Relaxed structures: Fe6ZnGe

Biaxial strain was applied to Fe6ZnGe in the (001) plane. Positive strain is tensile. Indices refer to the conventional cell of the ordered crystal (P4/mmm). The atoms and the rest of the lattice relaxed, so that the only stress is the imposed one.

Fe6ZnGe (P4/mmm), -1.6% biaxial strain in the (001) plane, spin-polarized, relaxed in r2SCAN:
{"group": "P4/mmm", "cell": {"a": 3.583, "c": 7.428}, "sites": [["Fe", "1a", 0, 0, 0], ["Fe", "1b", 0, 0, 0.5], ["Fe", "4i", 0, 0.5, 0.2501], ["Ge", "1d", 0.5, 0.5, 0.5], ["Zn", "1c", 0.5, 0.5, 0]]}

Fe6ZnGe (P4/mmm), -1.6% biaxial strain in the (001) plane, spin-polarized, relaxed in PBEsol:
{"group": "P4/mmm", "cell": {"a": 3.543, "c": 7.314}, "sites": [["Fe", "1a", 0, 0, 0], ["Fe", "1b", 0, 0, 0.5], ["Fe", "4i", 0, 0.5, 0.2502], ["Ge", "1d", 0.5, 0.5, 0.5], ["Zn", "1c", 0.5, 0.5, 0]]}

Fe6ZnGe (P4/mmm), -0.8% biaxial strain in the (001) plane, spin-polarized, relaxed in r2SCAN:
{"group": "P4/mmm", "cell": {"a": 3.612, "c": 7.336}, "sites": [["Fe", "1a", 0, 0, 0], ["Fe", "1b", 0, 0, 0.5], ["Fe", "4i", 0, 0.5, 0.2495], ["Ge", "1d", 0.5, 0.5, 0.5], ["Zn", "1c", 0.5, 0.5, 0]]}

Fe6ZnGe (P4/mmm), -0.8% biaxial strain in the (001) plane, spin-polarized, relaxed in PBEsol:
{"group": "P4/mmm", "cell": {"a": 3.572, "c": 7.229}, "sites": [["Fe", "1a", 0, 0, 0], ["Fe", "1b", 0, 0, 0.5], ["Fe", "4i", 0, 0.5, 0.25], ["Ge", "1d", 0.5, 0.5, 0.5], ["Zn", "1c", 0.5, 0.5, 0]]}

Fe6ZnGe (P4/mmm), +0.8% biaxial strain in the (001) plane, spin-polarized, relaxed in r2SCAN:
{"group": "P4/mmm", "cell": {"a": 3.67, "c": 7.171}, "sites": [["Fe", "1a", 0, 0, 0], ["Fe", "1b", 0, 0, 0.5], ["Fe", "4i", 0, 0.5, 0.2489], ["Ge", "1d", 0.5, 0.5, 0.5], ["Zn", "1c", 0.5, 0.5, 0]]}

Fe6ZnGe (P4/mmm), +0.8% biaxial strain in the (001) plane, spin-polarized, relaxed in PBEsol:
{"group": "P4/mmm", "cell": {"a": 3.629, "c": 7.045}, "sites": [["Fe", "1a", 0, 0, 0], ["Fe", "1b", 0, 0, 0.5], ["Fe", "4i", 0, 0.5, 0.2497], ["Ge", "1d", 0.5, 0.5, 0.5], ["Zn", "1c", 0.5, 0.5, 0]]}

Fe6ZnGe (P4/mmm), +1.6% biaxial strain in the (001) plane, spin-polarized, relaxed in r2SCAN:
{"group": "P4/mmm", "cell": {"a": 3.699, "c": 7.068}, "sites": [["Fe", "1a", 0, 0, 0], ["Fe", "1b", 0, 0, 0.5], ["Fe", "4i", 0, 0.5, 0.2494], ["Ge", "1d", 0.5, 0.5, 0.5], ["Zn", "1c", 0.5, 0.5, 0]]}

Fe6ZnGe (P4/mmm), +1.6% biaxial strain in the (001) plane, spin-polarized, relaxed in PBEsol:
{"group": "P4/mmm", "cell": {"a": 3.658, "c": 6.953}, "sites": [["Fe", "1a", 0, 0, 0], ["Fe", "1b", 0, 0, 0.5], ["Fe", "4i", 0, 0.5, 0.2498], ["Ge", "1d", 0.5, 0.5, 0.5], ["Zn", "1c", 0.5, 0.5, 0]]}

Fe6ZnGe (P4/mmm), +1.6% biaxial strain in the (001) plane, other dimensions held, spin-polarized, relaxed in r2SCAN:
{"group": "P4/mmm", "cell": {"a": 3.699, "c": 7.252}, "sites": [["Fe", "1a", 0, 0, 0], ["Fe", "1b", 0, 0, 0.5], ["Fe", "4i", 0, 0.5, 0.2489], ["Ge", "1d", 0.5, 0.5, 0.5], ["Zn", "1c", 0.5, 0.5, 0]]}

Fe6ZnGe (P4/mmm), +1.6% biaxial strain in the (001) plane, other dimensions held, spin-polarized, relaxed in PBEsol:
{"group": "P4/mmm", "cell": {"a": 3.658, "c": 7.139}, "sites": [["Fe", "1a", 0, 0, 0], ["Fe", "1b", 0, 0, 0.5], ["Fe", "4i", 0, 0.5, 0.2498], ["Ge", "1d", 0.5, 0.5, 0.5], ["Zn", "1c", 0.5, 0.5, 0]]}
